Relaxed structures from a DFT study of gaseous ZnHF; name: fluorohydridozinc

They can include metastable forms and fragments. An ion may have rearranged or come apart. Learned potentials proposed many of the starting structures.

The neutral form of ZnHF (1 F, 1 H and 1 Zn atoms, singlet), relaxed in ωB97X-D3(BJ):
3
pbc="F F F"
Zn -0.047 -0.066 -0.016
H -0.907 -1.264 -0.327
F 0.954 1.33 0.344

The cation of ZnHF (1 F, 1 H and 1 Zn atoms, charge +1, doublet), relaxed in ωB97X-D3(BJ):
3
pbc="F F F"
Zn 0.064 0.068 0.017
H -1.129 -1.487 -0.376
F 1.065 1.419 0.359

The anion of ZnHF (1 F, 1 H and 1 Zn atoms, charge -1, doublet), relaxed in ωB97X-D3(BJ):
3
pbc="F F F"
Zn 0.546 -0.125 -0.168
H 0.491 0.594 1.305
F -1.037 -0.469 -1.137
